Relaxed surfaces of CoV2O6 (C2/m)

Miller indices refer to the conventional cell with roughly a = 9.3 Å, b = 3.5 Å, c = 6.6 Å, beta = 110.9°. A slab's termination, or an adsorbate's site, needn't be the most stable one. Unless it was free, the lattice is the bulk crystal's, which may come from another functional.

A (20-1) slab with H2O added as an adsorbate (8 Co, 2 H, 49 O and 16 V atoms), relaxed in r2SCAN+U with the first 20 atoms held:
75
Lattice="6.9283 0 0 0 13.3008 0 0 0 24.5669" pbc="T T F"
O 0.008 4.251 6.03
O 3.472 4.269 6.034
O 1.715 10.906 6.041
O 5.18 10.884 6.038
V 0.009 4.07 7.59
V 3.473 4.077 7.593
V 1.715 10.719 7.601
V 5.18 10.71 7.599
O 0.012 2.372 7.956
O 3.473 2.377 7.951
O 1.737 4.61 8.022
O 5.207 4.608 8.024
O 1.715 9.021 7.963
O 5.177 9.015 7.97
O 3.451 11.254 8.027
O 6.909 11.254 8.028
Co 1.738 1.676 8.902
Co 5.199 1.676 8.904
Co 3.45 8.315 8.912
Co 6.918 8.312 8.914
O 0.011 5.057 9.541
O 3.473 5.073 9.536
O 3.459 0.47 9.583
O 6.892 0.491 9.551
O 1.73 7.128 9.566
O 5.219 7.117 9.582
O 1.704 11.692 9.564
O 5.185 11.671 9.594
V 1.739 5.486 9.922
V 5.21 5.474 9.928
V 3.445 12.125 9.93
V 6.907 12.161 9.961
O 1.763 2.927 10.394
O 5.203 2.977 10.365
O 3.451 9.416 10.521
O 0.005 9.417 10.56
O 5.223 5.343 11.607
O 1.737 5.368 11.596
O 3.411 11.963 11.597
O 6.914 12.137 11.633
V 5.203 2.833 12.035
V 1.778 2.782 12.065
V 3.462 9.324 12.192
V 6.921 9.341 12.228
O 5.086 1.165 12.302
O 1.874 1.134 12.365
O 0.024 3.144 12.416
O 3.491 3.304 12.419
O 3.457 7.704 12.575
O 1.733 9.8 12.593
O 5.19 9.817 12.574
O 6.912 7.717 12.673
Co 3.493 0.036 12.99
Co 6.774 0.225 13.039
Co 1.741 6.409 13.244
Co 5.276 6.415 13.243
O 1.792 3.529 14.031
O 5.212 3.491 14.043
O 0.017 10.429 14.017
O 5.018 12.553 14.031
O 0.045 5.613 14.129
O 3.455 10.221 14.12
O 3.52 5.772 14.162
O 1.954 12.584 14.25
V 5.175 10.903 14.449
V 0.041 3.896 14.538
V 3.505 4.064 14.492
V 1.762 10.794 14.498
O 0.241 1.188 14.648
H 1.443 0.019 14.732
H 6.519 1.059 15.348
O 3.501 3.839 16.049
O 1.664 10.528 16.034
O 5.238 10.802 16.02
O 0.027 3.801 16.104

A (20-1) slab with H2O added as an adsorbate (8 Co, 2 H, 49 O and 16 V atoms), relaxed in r2SCAN+U with the first 20 atoms held:
75
Lattice="6.9283 0 0 0 13.3008 0 0 0 24.5669" pbc="T T F"
O 0.008 4.251 6.03
O 3.472 4.269 6.034
O 1.715 10.906 6.041
O 5.18 10.884 6.038
V 0.009 4.07 7.59
V 3.473 4.077 7.593
V 1.715 10.719 7.601
V 5.18 10.71 7.599
O 0.012 2.372 7.956
O 3.473 2.377 7.951
O 1.737 4.61 8.022
O 5.207 4.608 8.024
O 1.715 9.021 7.963
O 5.177 9.015 7.97
O 3.451 11.254 8.027
O 6.909 11.254 8.028
Co 1.738 1.676 8.902
Co 5.199 1.676 8.904
Co 3.45 8.315 8.912
Co 6.918 8.312 8.914
O 3.471 5.055 9.544
O 3.455 0.481 9.564
O 6.906 0.487 9.557
O 0.008 5.039 9.558
O 1.73 7.121 9.569
O 5.214 7.117 9.576
O 1.711 11.7 9.553
O 5.186 11.688 9.569
V 1.738 5.48 9.927
V 5.206 5.477 9.93
V 3.45 12.139 9.915
V 6.912 12.154 9.95
O 1.751 2.879 10.437
O 5.186 2.886 10.435
O 3.445 9.456 10.493
O 6.924 9.479 10.501
O 1.74 5.363 11.602
O 5.198 5.358 11.605
O 3.444 11.995 11.581
O 6.922 12.096 11.623
V 1.745 2.758 12.108
V 5.194 2.76 12.106
V 3.452 9.352 12.162
V 6.914 9.367 12.171
O 5.14 1.121 12.446
O 1.798 1.119 12.453
O 0.006 3.172 12.473
O 3.469 3.239 12.495
O 3.456 7.714 12.537
O 1.722 9.805 12.541
O 5.18 9.816 12.525
O 6.908 7.728 12.553
Co 3.454 13.22 13.094
Co 6.92 0.004 13.197
Co 1.733 6.516 13.179
Co 5.206 6.517 13.177
O 6.912 10.317 14.025
O 1.74 3.569 14.053
O 5.202 3.569 14.051
O 0.012 5.768 14.102
O 3.474 5.816 14.148
O 3.454 10.23 14.068
O 1.8 12.507 14.104
O 5.099 12.514 14.099
V 0.007 4.077 14.496
V 3.472 4.114 14.469
V 1.731 10.818 14.462
V 5.17 10.825 14.465
O 6.925 1.257 14.873
H 0.77 1.119 15.437
H 6.149 1.138 15.437
O 3.473 3.865 16.027
O 1.699 10.646 16.028
O 5.203 10.666 16.031
O 0.005 3.95 16.068

A (20-1) slab with NH3 added as an adsorbate (8 Co, 3 H, 1 N, 48 O and 16 V atoms), relaxed in r2SCAN+U with the first 20 atoms held:
76
Lattice="6.9283 0 0 0 13.3008 0 0 0 24.5669" pbc="T T F"
O 0.008 4.251 6.03
O 3.472 4.269 6.034
O 1.715 10.906 6.041
O 5.18 10.884 6.038
V 0.009 4.07 7.59
V 3.473 4.077 7.593
V 1.715 10.719 7.601
V 5.18 10.71 7.599
O 0.012 2.372 7.956
O 3.473 2.377 7.951
O 1.737 4.61 8.022
O 5.207 4.608 8.024
O 1.715 9.021 7.963
O 5.177 9.015 7.97
O 3.451 11.254 8.027
O 6.909 11.254 8.028
Co 1.738 1.676 8.902
Co 5.199 1.676 8.904
Co 3.45 8.315 8.912
Co 6.918 8.312 8.914
O 3.471 5.05 9.548
O 3.454 0.481 9.57
O 6.906 0.485 9.559
O 0.008 5.034 9.558
O 1.728 7.121 9.57
O 5.215 7.118 9.578
O 1.709 11.706 9.56
O 5.189 11.694 9.577
V 1.737 5.481 9.926
V 5.206 5.477 9.928
V 3.45 12.136 9.918
V 6.912 12.155 9.972
O 1.741 2.851 10.461
O 5.197 2.857 10.46
O 3.444 9.479 10.463
O 6.923 9.528 10.47
O 1.735 5.362 11.6
O 5.203 5.355 11.602
O 3.443 11.98 11.582
O 6.924 12.125 11.644
V 1.75 2.748 12.132
V 5.193 2.748 12.131
V 3.451 9.348 12.13
V 6.912 9.369 12.139
O 1.814 1.121 12.514
O 5.13 1.12 12.507
O 0.007 3.175 12.518
O 3.471 3.245 12.507
O 3.458 7.697 12.466
O 6.907 7.719 12.464
O 1.726 9.787 12.511
O 5.174 9.802 12.494
Co 1.743 6.563 13.139
Co 5.194 6.564 13.137
Co 3.452 13.181 13.113
Co 6.919 13.298 13.284
O 1.738 3.619 14.033
O 5.206 3.616 14.034
O 6.91 10.221 14.023
O 0.012 5.867 14.107
O 3.475 5.859 14.136
O 3.452 10.113 14.095
O 1.827 12.406 14.087
O 5.062 12.41 14.084
V 0.008 4.171 14.433
V 3.473 4.158 14.451
V 1.732 10.735 14.47
V 5.164 10.742 14.473
N 6.913 0.952 15.159
H 0.82 1.482 15.392
H 6.121 1.552 15.375
H 6.871 0.186 15.827
O 0.007 3.938 15.996
O 3.472 3.899 16.007
O 1.675 10.595 16.04
O 5.224 10.615 16.044

A (20-1) slab with NH3 added as an adsorbate (8 Co, 3 H, 1 N, 48 O and 16 V atoms, net moment 2 μB), relaxed in r2SCAN+U with the first 20 atoms held:
76
Lattice="6.9283 0 0 0 13.3008 0 0 0 24.5669" pbc="T T F"
O 0.008 4.251 6.03
O 3.472 4.269 6.034
O 1.715 10.906 6.041
O 5.18 10.884 6.038
V 0.009 4.07 7.59
V 3.473 4.077 7.593
V 1.715 10.719 7.601
V 5.18 10.71 7.599
O 0.012 2.372 7.956
O 3.473 2.377 7.951
O 1.737 4.61 8.022
O 5.207 4.608 8.024
O 1.715 9.021 7.963
O 5.177 9.015 7.97
O 3.451 11.254 8.027
O 6.909 11.254 8.028
Co 1.738 1.676 8.902
Co 5.199 1.676 8.904
Co 3.45 8.315 8.912
Co 6.918 8.312 8.914
O 3.471 5.051 9.549
O 3.454 0.48 9.572
O 6.906 0.48 9.555
O 0.008 5.033 9.556
O 1.726 7.121 9.571
O 5.218 7.117 9.578
O 1.707 11.701 9.566
O 5.191 11.69 9.582
V 1.736 5.479 9.926
V 5.207 5.476 9.929
V 3.45 12.133 9.915
V 6.912 12.159 9.984
O 1.733 2.854 10.455
O 5.203 2.859 10.454
O 3.446 9.469 10.466
O 6.925 9.529 10.476
O 1.732 5.359 11.6
O 5.205 5.353 11.602
O 3.444 11.966 11.577
O 6.922 12.165 11.664
V 1.744 2.733 12.125
V 5.194 2.733 12.125
V 3.454 9.338 12.132
V 6.915 9.355 12.143
O 1.79 1.103 12.491
O 5.148 1.102 12.487
O 0.005 3.16 12.522
O 3.469 3.216 12.501
O 3.46 7.688 12.473
O 6.91 7.706 12.467
O 1.728 9.774 12.512
O 5.177 9.788 12.496
Co 1.741 6.551 13.144
Co 5.194 6.552 13.143
Co 3.455 13.186 13.087
Co 6.92 13.259 13.227
O 1.737 3.602 14.027
O 5.202 3.6 14.027
O 6.913 10.212 14.019
O 1.813 12.41 14.031
O 5.086 12.414 14.03
O 3.472 5.843 14.135
O 0.01 5.852 14.115
O 3.455 10.123 14.092
V 3.47 4.142 14.448
V 0.006 4.154 14.427
V 1.732 10.746 14.452
V 5.171 10.751 14.456
N 6.919 0.908 14.926
H 0.814 1.48 15.098
H 6.1 1.488 15.093
H 6.913 0.189 15.648
O 0.005 3.899 15.986
O 3.47 3.886 16.004
O 1.672 10.642 16.025
O 5.233 10.658 16.029

A (20-1) slab with NH3 added as an adsorbate (8 Co, 3 H, 1 N, 48 O and 16 V atoms), relaxed in r2SCAN+U with the first 20 atoms held:
76
Lattice="6.9283 0 0 0 13.3008 0 0 0 24.5669" pbc="T T F"
O 0.008 4.251 6.03
O 3.472 4.269 6.034
O 1.715 10.906 6.041
O 5.18 10.884 6.038
V 0.009 4.07 7.59
V 3.473 4.077 7.593
V 1.715 10.719 7.601
V 5.18 10.71 7.599
O 0.012 2.372 7.956
O 3.473 2.377 7.951
O 1.737 4.61 8.022
O 5.207 4.608 8.024
O 1.715 9.021 7.963
O 5.177 9.015 7.97
O 3.451 11.254 8.027
O 6.909 11.254 8.028
Co 1.738 1.676 8.902
Co 5.199 1.676 8.904
Co 3.45 8.315 8.912
Co 6.918 8.312 8.914
O 3.454 0.483 9.573
O 6.906 0.486 9.552
O 0.008 5.034 9.556
O 3.471 5.05 9.553
O 1.727 7.12 9.57
O 5.217 7.117 9.578
O 1.71 11.704 9.556
O 5.189 11.692 9.573
V 1.736 5.48 9.927
V 5.207 5.476 9.93
V 3.45 12.136 9.914
V 6.912 12.157 9.968
O 1.731 2.86 10.456
O 5.202 2.866 10.454
O 3.447 9.469 10.47
O 6.926 9.52 10.478
O 1.725 5.363 11.602
O 5.212 5.357 11.605
O 3.443 11.971 11.577
O 6.923 12.131 11.64
V 1.749 2.744 12.126
V 5.185 2.745 12.124
V 3.454 9.345 12.136
V 6.916 9.374 12.147
O 1.814 1.114 12.495
O 5.118 1.115 12.489
O 0.004 3.145 12.528
O 3.467 3.247 12.493
O 3.46 7.697 12.479
O 6.911 7.728 12.491
O 1.731 9.79 12.517
O 5.176 9.803 12.5
Co 1.739 6.559 13.146
Co 5.194 6.561 13.144
Co 3.456 13.196 13.089
Co 6.922 -0.001 13.277
O 1.738 3.609 14.027
O 5.198 3.608 14.026
O 6.915 10.274 14.008
O 0.008 5.848 14.113
O 3.47 5.851 14.136
O 3.457 10.115 14.103
O 1.852 12.422 14.075
O 5.055 12.427 14.069
V 0.004 4.15 14.428
V 3.469 4.151 14.45
V 1.744 10.755 14.465
V 5.164 10.762 14.468
N 6.921 0.878 15.182
H 0.809 1.426 15.438
H 6.107 1.435 15.428
H 6.913 0.081 15.814
O 0.003 3.901 15.989
O 3.469 3.893 16.006
O 1.664 10.625 16.035
O 5.245 10.646 16.039

A (20-1) slab (8 Co, 48 O and 16 V atoms), relaxed in r2SCAN+U with the first 20 atoms held:
72
Lattice="6.9283 0 0 0 13.3008 0 0 0 24.5669" pbc="T T F"
O 0.008 4.251 6.03
O 3.472 4.269 6.034
O 1.715 10.906 6.041
O 5.18 10.884 6.038
V 0.009 4.07 7.59
V 3.473 4.077 7.593
V 1.715 10.719 7.601
V 5.18 10.71 7.599
O 0.012 2.372 7.956
O 3.473 2.377 7.951
O 1.737 4.61 8.022
O 5.207 4.608 8.024
O 1.715 9.021 7.963
O 5.177 9.015 7.97
O 3.451 11.254 8.027
O 6.909 11.254 8.028
Co 1.738 1.676 8.902
Co 5.199 1.676 8.904
Co 3.45 8.315 8.912
Co 6.918 8.312 8.914
O 3.471 5.044 9.55
O 1.717 11.705 9.542
O 3.454 0.481 9.559
O 6.905 0.479 9.564
O 0.008 5.04 9.558
O 1.737 7.123 9.566
O 5.207 7.12 9.573
O 5.18 11.692 9.559
V 1.739 5.483 9.928
V 5.205 5.48 9.931
V 3.449 12.142 9.922
V 6.911 12.14 9.924
O 1.734 2.85 10.466
O 5.201 2.857 10.464
O 3.445 9.494 10.472
O 6.924 9.495 10.472
O 1.74 5.372 11.6
O 5.199 5.366 11.603
O 3.443 12.028 11.594
O 6.922 12.025 11.596
V 1.738 2.737 12.138
V 5.201 2.739 12.136
V 3.452 9.383 12.143
V 6.914 9.384 12.143
O 1.74 1.096 12.499
O 5.199 1.099 12.492
O 0.006 3.175 12.515
O 3.469 3.181 12.509
O 3.457 7.743 12.507
O 6.91 7.744 12.506
O 1.719 9.821 12.523
O 5.183 9.832 12.507
Co 1.735 6.55 13.162
Co 5.199 6.551 13.16
Co 3.452 13.206 13.154
Co 6.918 13.207 13.153
O 1.739 3.61 14.044
O 5.201 3.61 14.043
O 3.453 10.269 14.041
O 6.912 10.268 14.042
O 0.009 5.846 14.108
O 3.471 5.847 14.109
O 1.714 12.502 14.105
O 5.181 12.507 14.1
V 0.006 4.148 14.471
V 3.47 4.15 14.475
V 1.718 10.805 14.468
V 5.182 10.811 14.471
O 0.005 3.964 16.031
O 3.471 3.97 16.035
O 1.718 10.619 16.028
O 5.183 10.638 16.032
